Relaxed structures: In0.125Ga0.875As0.125Sb0.875/Al0.4375Ga0.5625Sb on GaSb(001)

Each layer is strained to the substrate's lattice, and an alloy is one quasirandom cell.

A superlattice of the two layers (Al10As3Ga35In3Sb45), relaxed in r2SCAN:
96
Lattice="8.6394 0 0 0 8.6394 0 0 0 36.7795" pbc="T T T"
Ga -0.001 4.318 0.728
In 0.098 0.009 0.815
Ga 4.234 0.009 0.847
Ga 4.323 4.311 0.753
As 2.249 0.02 2.345
Sb 2.154 4.307 2.26
Sb 6.489 4.318 2.279
Sb 6.408 0.007 2.357
Ga 2.183 6.563 3.696
Ga 2.173 2.083 3.768
Ga 6.487 2.177 3.848
Ga 6.474 6.466 3.825
Sb 4.309 2.159 5.332
Sb 0.048 6.5 5.269
Sb 4.285 6.484 5.287
Sb 0.026 2.143 5.362
Ga 4.285 4.34 6.809
Ga 0.045 4.37 6.843
Ga 4.302 8.623 6.835
Ga 0.024 8.592 6.877
Sb 6.452 4.427 8.307
Sb 6.46 8.53 8.338
Sb 2.197 4.346 8.398
Sb 2.184 8.62 8.421
Ga 2.186 2.178 9.892
In 6.462 2.161 9.915
Ga 2.264 6.468 9.982
Ga 6.349 6.476 9.989
Sb 8.639 6.417 11.382
Sb 4.217 2.144 11.546
Sb 0.108 2.23 11.475
As 4.29 6.495 11.465
Ga 4.291 4.438 12.901
Ga 0.022 4.354 12.992
Ga 4.214 8.525 12.988
In 0.111 8.61 13.084
Sb 6.452 4.342 14.45
Sb 2.186 4.364 14.496
Sb 6.367 8.613 14.535
As 2.285 8.594 14.569
Ga 2.225 2.076 15.916
Ga 6.432 2.175 15.987
Ga 6.454 6.458 16.036
Ga 2.194 6.561 15.999
Sb 0.024 2.138 17.433
Sb 0.011 6.499 17.504
Sb 4.31 2.16 17.552
Sb 4.316 6.477 17.574
Al 8.634 0.015 19.046
Al 0.026 4.303 19.002
Ga 4.327 0.001 19.085
Ga 4.302 4.315 19.082
Sb 6.482 0.009 20.613
Sb 2.153 4.316 20.603
Sb 6.491 4.309 20.566
Sb 2.158 8.639 20.599
Al 2.159 2.159 22.149
Ga 6.476 2.173 22.135
Ga 2.158 6.476 22.128
Ga 6.482 6.464 22.116
Sb 4.331 2.164 23.68
Sb 8.624 2.168 23.677
Sb 4.323 6.474 23.654
Sb 8.636 6.469 23.656
Ga 4.323 4.327 25.204
Ga 8.634 4.326 25.206
Ga 4.327 8.631 25.195
Al 8.631 8.632 25.202
Sb 2.161 4.32 26.734
Sb 6.475 4.328 26.744
Sb 2.168 8.638 26.735
Sb 6.469 8.627 26.746
Al 2.162 2.16 28.287
Al 6.473 2.156 28.286
Al 2.158 6.478 28.285
Ga 6.466 6.478 28.282
Sb 4.321 2.156 29.84
Sb 8.634 2.161 29.835
Sb 4.326 6.483 29.829
Sb 8.62 6.476 29.823
Ga 4.335 4.326 31.355
Al 8.618 4.325 31.388
Ga 4.322 8.633 31.377
Al 8.633 8.632 31.376
Sb 2.188 4.328 32.876
Sb 6.444 4.323 32.943
Sb 2.168 8.623 32.913
Sb 6.466 8.637 32.927
Al 2.187 2.174 34.425
Ga 2.189 6.457 34.435
Ga 6.443 2.148 34.47
Ga 6.446 6.492 34.479
Sb 0.004 2.229 35.922
Sb 0.016 6.417 35.932
Sb 4.304 2.138 36.033
Sb 4.297 6.5 36.042
